Relaxed structures: amorphous Co65B30Nb5

A learned potential made each cell by melting and quenching, and DFT then relaxed it at 0 K.

A cell of the glass, with its volume free (30 B, 65 Co and 5 Nb atoms), relaxed in r2SCAN:
100
Lattice="9.8096 0 0 0 9.8096 0 0 0 9.8096" pbc="T T T"
Co 9.742 5.054 0.029
Co 1.796 1.727 0.129
Co 8.553 8.315 0.193
Co 6.465 1.705 0.333
Co 2.252 4.342 0.333
Nb 7.195 5.898 0.334
Co 1.14 6.93 0.471
Nb 9.061 0.976 0.629
B 5.886 3.795 0.689
Co 1.596 9.276 0.664
Nb 6.215 8.874 0.846
Co 4.031 0.597 0.858
B 5.122 6.893 1.244
B 3.921 4.19 1.57
B 0.01 8.427 1.61
Co 0.381 3.134 1.671
Co 3.188 6.219 1.75
B 8.897 4.69 1.798
Co 8.94 6.694 2.026
B 1.251 1.254 2.116
Co 2.814 2.531 2.13
Co 7.491 3.285 2.143
B 7.241 1.187 2.18
Co 5.207 2.577 2.278
Co 5.499 5.218 2.27
Co 1.099 5.322 2.432
B 1.385 7.483 2.438
Co 3.099 8.884 2.543
B 7.463 5.261 2.638
Co 8.133 9.21 2.583
Co 5.633 0.167 2.922
B 3.85 0.982 2.934
Co 0.705 9.416 3.076
Co 4.754 7.448 3.27
Nb 9.304 1.771 3.731
Co 3.668 4.273 3.686
Nb 7.102 7.245 3.708
Co 1.442 3.419 3.914
Co 8.925 4.744 3.89
Co 2.576 6.556 3.969
Co 6.866 1.962 4.113
Co 2.269 1.061 4.202
Co 0.077 7.285 4.213
Co 6.433 4.229 4.274
B 2.088 8.607 4.395
B 8.772 9.161 4.413
Co 4.56 2.161 4.476
B 0.973 5.38 4.518
Co 4.173 9.409 4.753
Co 6.718 9.63 4.925
Co 4.797 5.723 5.126
B 3.739 7.521 5.332
B 2.823 2.877 5.363
B 0.232 3.911 5.419
Co 0.57 9.362 5.591
Co 8.148 3.327 5.826
Co 7.329 5.893 5.797
B 2.448 9.668 5.896
Co 8.456 0.926 5.969
Co 0.952 2.047 6.047
Co 2.186 4.704 5.962
Co 5.675 7.76 5.979
Co 1.818 7.194 6.065
Co 8.224 8.096 6.056
Co 9.618 5.799 6.162
B 6.352 4.118 6.413
B 5.315 9.785 6.383
Co 3.679 1.341 6.507
Co 6.131 1.943 6.457
Co 4.368 3.77 6.55
B 0.179 7.848 6.866
Co 3.675 8.719 7.146
B 7.03 9.722 7.082
Co 3.643 6.371 7.347
Co 0.045 3.653 7.547
Co 5.83 5.83 7.555
Co 1.749 0.459 7.773
Co 7.972 4.869 7.841
Co 2.345 2.972 7.911
B 4.735 2.277 7.971
Co 1.384 5.559 8.02
Co 9.23 9.456 7.952
Co 7.968 1.893 8.067
B 0.253 1.685 8.213
Co 6.935 7.949 8.171
Co 5.312 0.331 8.346
B 3.341 4.617 8.3
Co 9.126 6.851 8.333
Co 1.66 8.003 8.328
Co 6.057 3.63 8.465
B 3.431 1.337 8.656
B 7.38 0.066 8.893
B 3.14 9.488 9.025
B 5.454 7.127 9.211
B 2.76 6.19 9.309
B 0.477 3.078 9.414
Co 4.578 5.363 9.714
Co 4.144 2.864 9.801
Co 8.171 3.444 9.753
Co 3.759 7.843 9.803

A cell of the glass, with its volume free (30 B, 65 Co and 5 Nb atoms), relaxed in r2SCAN:
100
Lattice="9.8085 0 0 0 9.8085 0 0 0 9.8085" pbc="T T T"
Co 4.503 5.772 0.085
B 4.796 1.645 0.305
Co 8.258 8.685 0.563
Co 6.68 2.337 0.699
Co 1.16 2.623 0.703
Co 8.302 6.065 0.68
Co 2.249 6.369 0.66
B 0.31 7.052 0.679
Co 6.119 7.398 0.692
Co 4.262 3.492 0.819
B 2.409 4.342 0.876
Co 3.85 8.121 1.034
Co 3.125 0.867 1.163
Co 5.973 9.771 1.204
Co 6.314 4.856 1.382
Co 8.806 3.54 1.62
Co 0.61 9.798 1.626
B 1.442 7.755 1.9
Co 8.217 0.936 1.967
Co 3.791 5.526 2.283
B 6.922 6.746 2.34
B 0.197 2.062 2.375
Nb 0.767 5.172 2.401
Co 9.207 7.571 2.445
B 7.316 8.597 2.376
Co 5.012 1.908 2.529
Co 2.727 3.046 2.538
B 4.519 9.777 2.549
B 4.78 3.909 2.839
Co 2.783 8.963 2.994
Co 8.128 5.451 3.128
Co 5.192 7.952 3.059
B 3.248 1.129 3.171
Nb 7.01 3.159 3.345
B 0.875 8.53 3.443
Co 1.316 0.951 3.643
Co 6.682 0.274 3.726
Co 2.043 6.843 3.735
Co 5.804 5.522 3.802
Co 8.905 2.015 4.138
Co 0.936 3.292 4.051
B 3.988 6.458 4.136
Co 9.043 9.421 4.072
Co 7.275 7.59 4.219
Co 2.909 4.612 4.355
Co 4.381 0.211 4.59
B 3.59 8.081 4.687
Co 5.06 3.308 4.813
Co 9.525 7.024 4.786
Co 2.94 2.289 4.866
B 1.064 5.408 4.863
Co 9.092 4.498 5.108
B 7.54 5.732 5.136
B 6.045 1.524 5.23
B 4.536 5.22 5.314
Co 1.699 8.76 5.338
Co 5.311 7.243 5.564
B 7.972 8.758 5.649
B 2.751 0.614 5.904
Co 0.731 1.321 5.91
Co 8.125 0.886 5.991
Co 7.237 3.102 5.975
Co 6.07 9.4 6.245
B 9.184 2.73 6.336
Nb 2.802 6.377 6.304
Co 1.317 3.886 6.358
Co 6.088 5.125 6.434
Co 4.474 1.501 6.675
Co 3.735 3.879 6.706
Co 7.656 7.101 6.736
Co 3.788 8.819 6.681
Co 9.667 8.896 6.72
Co 0.409 6.177 6.788
B 2.436 2.173 6.881
B 6.48 1.533 6.974
Nb 8.514 4.641 7.628
B 1.574 8.034 7.614
Co 1.884 0.239 7.682
B 4.646 5.684 7.83
Co 5.594 7.81 7.983
Co 7.72 9.236 7.99
Co 0.703 2.497 8.122
Co 7.96 2.117 8.241
Nb 5.6 3.377 8.378
Co 3.384 7.272 8.54
B 1.504 6.522 8.586
Co 9.45 7.424 8.617
Co 5.874 0.707 8.656
Co 2.73 4.653 8.667
Co 3.219 2.177 8.761
Co 6.562 5.668 8.751
B 7.461 7.425 8.923
Co 9.615 0.398 9.049
Co 3.862 9.567 8.982
B 1.71 0.91 9.546
B 9.191 3.171 9.5
Co 0.516 4.889 9.519
B 7.616 0.684 9.735
B 7.617 4.022 9.742
Co 1.63 8.596 9.664

A cell of the glass, with its volume free (30 B, 65 Co and 5 Nb atoms), relaxed in r2SCAN:
100
Lattice="9.8127 0 0 0 9.8127 0 0 0 9.8127" pbc="T T T"
B 7.943 3.982 0.012
Co 9.383 9.064 0.083
B 0.028 6.965 0.191
Nb 4.096 9.402 0.199
Co 6.235 2.86 0.275
Co 6.42 5.375 0.367
Co 1.647 0.597 0.465
B 9.428 1.331 0.483
Co 1.85 7.803 0.522
Co 2.427 3.558 0.63
Co 3.529 5.619 0.584
Co 7.434 0.8 0.723
Co 8.929 5.364 1.035
Co 6.238 7.851 0.981
B 3.072 1.79 1.345
B 4.099 7.443 1.277
B 7.933 8.806 1.521
Co 8.566 2.825 1.592
B 0.568 3.991 1.59
Co 5.003 1.338 1.783
Co 4.691 3.776 1.776
B 7.338 6.348 1.866
Co 1.403 5.713 2.005
B 1.324 9.113 2.038
Co 1.017 2.149 2.063
Co 9.659 7.668 2.14
B 6.732 2.283 2.222
Co 9.349 0.31 2.352
Co 6.932 4.306 2.534
Co 5.202 6.231 2.517
B 3.395 5.125 2.573
Co 4.956 8.765 2.713
Co 2.843 0.427 2.781
Co 2.735 7.598 2.773
Co 6.881 0.417 3.045
Co 2.974 3.006 3.14
Co 7.237 7.838 3.208
Co 8.636 5.901 3.429
Co 0.262 3.95 3.652
B 4.849 4.523 3.679
B 2.082 4.791 3.669
B 4.813 0.666 3.798
Co 8.18 2.241 3.917
Co 5.635 2.638 3.991
B 9.304 7.715 4.134
Co 1.146 8.834 4.078
B 5.233 7.369 4.209
B 8.048 4.153 4.294
Co 3.569 6.03 4.428
Nb 0.908 1.519 4.51
Co 0.992 6.272 4.527
Co 6.449 5.618 4.587
Co 8.574 9.575 4.613
Co 3.719 8.865 4.702
Co 3.406 1.597 4.865
Co 6.089 9.038 5.061
B 7.032 1.14 5.201
Co 2.345 3.908 5.45
Co 7.899 7.356 5.45
Co 8.912 5.226 5.724
B 2.452 0.022 5.863
Co 4.825 4.405 5.883
Co 7.138 3.457 6.016
B 0.049 7.7 5.961
Co 5.251 1.275 6.126
Co 2.208 7.737 6.09
Co 8.75 1.564 6.209
Co 4.74 7.011 6.235
B 3.113 5.625 6.368
Co 0.58 9.61 6.398
B 3.843 2.791 6.499
B 6.411 7.85 6.619
Nb 0.342 3.299 6.924
Co 1.123 5.715 6.935
B 6.922 1.623 7.006
Co 2.31 1.716 6.962
Co 6.878 5.836 7.035
Co 4.215 9.286 7.138
B 8.785 6.75 7.178
Nb 8.019 9.259 7.365
Co 5.428 3.016 7.818
Co 2.909 4.052 7.94
Co 0.474 7.71 8.108
Co 4.99 5.368 8.245
Co 2.127 9.422 8.193
Co 0.182 1.099 8.338
Co 8.863 5.007 8.275
Nb 3.121 7.035 8.3
Co 7.964 2.468 8.43
B 6.878 4.295 8.408
Co 5.739 7.98 8.391
Co 5.97 0.765 8.61
B 1.793 2.382 8.775
Co 7.984 7.086 9.148
Co 3.756 1.889 9.183
Co 1.237 5.435 9.365
B 4.393 3.878 9.52
B 7.196 8.949 9.493
Co 0.179 3.256 9.559
B 4.995 6.775 9.723

A cell of the glass, with its volume free (30 B, 65 Co and 5 Nb atoms), relaxed in r2SCAN:
100
Lattice="9.8089 0 0 0 9.8089 0 0 0 9.8089" pbc="T T T"
Co 8.37 3.648 0.22
Co 4.414 8.172 0.374
B 2.156 1.42 0.498
B 9.66 9.034 0.479
Co 0.1 1.308 0.654
Co 3.747 2.437 0.928
Co 0.043 5.297 1.08
Co 6.232 3.134 1.229
Co 2.154 7.417 1.2
Co 8.625 7.493 1.317
Co 5.592 0.652 1.45
Co 2.428 4.865 1.355
Co 6.924 5.549 1.366
B 8.122 2.139 1.545
B 0.001 3.191 1.617
Co 4.478 6.031 1.643
Co 8.077 0.037 1.819
Co 3.118 0.096 1.819
B 4.388 4.039 1.842
Co 6.202 7.947 2.086
B 3.989 7.915 2.314
Co 1.839 2.366 2.374
Co 0.64 9.271 2.356
Co 8.207 4.025 2.749
B 8.786 5.992 2.764
B 2.769 6.409 2.9
Co 0.685 6.889 2.938
Co 9.494 1.666 3.014
B 6.591 9.684 3.175
Co 7.02 1.906 3.28
Nb 4.427 2.083 3.321
Co 5.779 4.305 3.359
Nb 0.887 4.369 3.51
Co 3.434 4.667 3.58
Co 2.51 8.362 3.591
Co 4.644 9.363 3.581
Co 7.083 6.148 3.775
Co 8.468 8.135 3.77
Co 4.724 6.669 3.97
B 8.128 0.43 4.067
Co 2.383 0.766 4.141
B 6.18 8.125 4.09
B 0.945 2.116 4.524
B 0.676 7.98 4.603
B 7.373 4.158 4.667
Co 0.143 0.097 4.823
Co 8.796 2.719 4.937
Co 2.147 6.521 4.895
Co 2.601 3.081 5.134
B 4.535 3.874 5.062
Co 6.392 0.05 5.21
Nb 9.135 5.685 5.312
Co 6.171 2.713 5.354
B 8.214 9.11 5.561
Co 4.447 8.121 5.698
B 0.574 3.472 5.841
B 1.621 4.825 5.755
Co 6.913 7.432 5.781
Nb 3.965 0.869 6.047
Co 6.003 5.184 5.989
Co 2.036 8.798 5.997
Co 3.591 5.377 6.361
Co 8.447 1.077 6.532
Co 1.148 1.555 6.531
Co 9.584 7.995 6.508
Co 7.917 3.896 6.782
Co 4.272 3.135 6.926
B 3.127 7.284 6.964
B 5.563 9.165 7.038
Co 1.371 6.262 7.194
Co 6.328 1.393 7.264
B 6.031 3.546 7.452
Co 1.844 3.76 7.491
Co 7.509 8.88 7.523
Co 8.04 6.417 7.569
B 1.924 0.132 7.65
Co 5.293 7.072 7.737
B 1.643 8.183 7.899
Co 3.679 9.009 7.959
Co 9.374 2.496 8.166
Co 9.578 4.868 8.318
Co 9.616 9.738 8.349
Co 3.062 1.655 8.409
B 7.277 2.953 8.497
B 1.167 1.442 8.7
Co 6.635 4.933 8.811
Co 3.057 6.679 8.928
Co 5.858 9.536 9.032
Co 5.363 2.161 9.087
Nb 3.977 4.352 9.072
Co 0.299 7.252 9.145
B 1.566 5.349 9.248
Co 7.652 1.256 9.484
Co 6.909 7.351 9.49
B 8.368 5.887 9.634
B 7.976 9.044 9.649
Co 1.834 9.358 9.638
B 5.232 6.267 9.652
B 4.015 0.485 9.782
Co 1.369 3.31 9.788
